Relaxed surfaces of NaSbNi2As2 (P63/mmc)

Miller indices refer to the conventional cell with roughly a = 3.7 Å, c = 18.7 Å. A slab's termination, or an adsorbate's site, needn't be the most stable one. Unless it was free, the lattice is the bulk crystal's, which may come from another functional.

A (0001) slab (8 As, 4 Na, 8 Ni and 4 Sb atoms), relaxed in r2SCAN:
24
Lattice="3.7648 0 0 0 6.5208 0 0 0 32.8671" pbc="T T F"
Na 0 0.013 7.759
As 1.882 1.134 9.515
As 0 4.293 9.481
Ni 1.882 5.42 10.526
Ni 0 2.179 10.55
Sb 1.882 3.273 11.907
Sb 0 6.502 11.892
Ni 0 2.163 13.271
Ni 1.882 5.439 13.294
As 1.882 1.087 14.318
As 0 4.341 14.313
Na 1.882 3.262 16.436
Na 0 6.52 16.431
As 0 2.174 18.549
As 1.882 5.44 18.555
Ni 1.882 1.097 19.596
Ni 0 4.342 19.574
Sb 1.882 3.279 20.976
Sb 0 6.509 20.96
Ni 1.882 1.082 22.317
Ni 0 4.362 22.341
As 0 2.126 23.352
As 1.882 5.488 23.386
Na 1.882 3.248 25.108

A (0001) slab with H added as an adsorbate (16 As, 1 H, 8 Na, 16 Ni and 8 Sb atoms), relaxed in r2SCAN with the first 26 atoms held:
49
Lattice="3.7648 6.5208 0 -3.7648 6.5208 0 0 0 32.8671" pbc="T T F"
Na 0 0.013 6.509
Na 0 6.534 6.509
As 0 4.293 8.231
As 0 10.814 8.231
As -1.882 7.655 8.265
As 1.882 7.655 8.265
Ni 0 2.179 9.3
Ni -1.882 5.42 9.276
Ni 1.882 5.42 9.276
Ni 0 8.7 9.3
Sb 0 6.502 10.642
Sb 0 13.023 10.642
Sb -1.882 3.273 10.657
Sb 1.882 3.273 10.657
Ni 0 2.163 12.021
Ni -1.882 5.439 12.044
Ni 1.882 5.439 12.044
Ni 0 8.684 12.021
As 0 4.341 13.063
As -1.882 7.608 13.068
As 1.882 7.608 13.068
As 0 10.862 13.063
Na 0 -0.001 15.181
Na -1.882 3.262 15.186
Na 1.882 3.262 15.186
Na 0 6.52 15.181
As -0.007 2.175 17.297
As -1.882 5.423 17.291
As 1.882 5.442 17.304
As 0.007 8.696 17.297
Ni -0.008 4.339 18.333
Ni -1.882 7.604 18.302
Ni 0.008 10.86 18.333
Ni 1.882 7.629 18.357
Sb -1.882 9.756 19.648
Sb -1.882 3.281 19.731
Sb -3.739 6.521 19.651
Sb -0.026 6.521 19.651
Ni 1.882 7.611 21.048
Ni -0.005 4.345 21.081
Ni -1.882 7.598 21.067
Ni 0.005 10.866 21.081
As 1.882 5.466 22.008
As -0.008 2.119 22.089
As -1.882 5.48 22.126
As 0.008 8.64 22.089
H 1.882 5.525 23.575
Na -1.882 9.667 23.844
Na 1.882 9.772 23.849

A (0001) slab with H added as an adsorbate (16 As, 1 H, 8 Na, 16 Ni and 8 Sb atoms), relaxed in r2SCAN with the first 26 atoms held:
49
Lattice="3.7648 6.5208 0 -3.7648 6.5208 0 0 0 32.8671" pbc="T T F"
Na 0 0.013 6.509
Na 0 6.534 6.509
As 0 4.293 8.231
As 0 10.814 8.231
As -1.882 7.655 8.265
As 1.882 7.655 8.265
Ni 0 2.179 9.3
Ni -1.882 5.42 9.276
Ni 1.882 5.42 9.276
Ni 0 8.7 9.3
Sb 0 6.502 10.642
Sb 0 13.023 10.642
Sb -1.882 3.273 10.657
Sb 1.882 3.273 10.657
Ni 0 2.163 12.021
Ni -1.882 5.439 12.044
Ni 1.882 5.439 12.044
Ni 0 8.684 12.021
As 0 4.341 13.063
As -1.882 7.608 13.068
As 1.882 7.608 13.068
As 0 10.862 13.063
Na 0 -0.001 15.181
Na -1.882 3.262 15.186
Na 1.882 3.262 15.186
Na 0 6.52 15.181
As 0 2.166 17.303
As -1.87 5.443 17.293
As 1.87 5.443 17.293
As 0 8.682 17.294
Ni 0 4.342 18.328
Ni -1.871 7.605 18.348
Ni 1.871 7.605 18.348
Ni 0 10.867 18.28
Sb 0 13.006 19.65
Sb 0 6.494 19.708
Sb -1.853 9.811 19.658
Sb 1.853 9.811 19.658
Ni 0 4.363 21.099
Ni -1.867 7.602 21.053
Ni 1.867 7.602 21.053
Ni 0 10.887 21.079
As 0 2.128 21.961
As -1.886 5.496 22.12
As 1.886 5.496 22.12
As 0 8.653 22.087
H 0 2.036 23.572
Na -1.839 9.821 23.825
Na 1.839 9.821 23.825
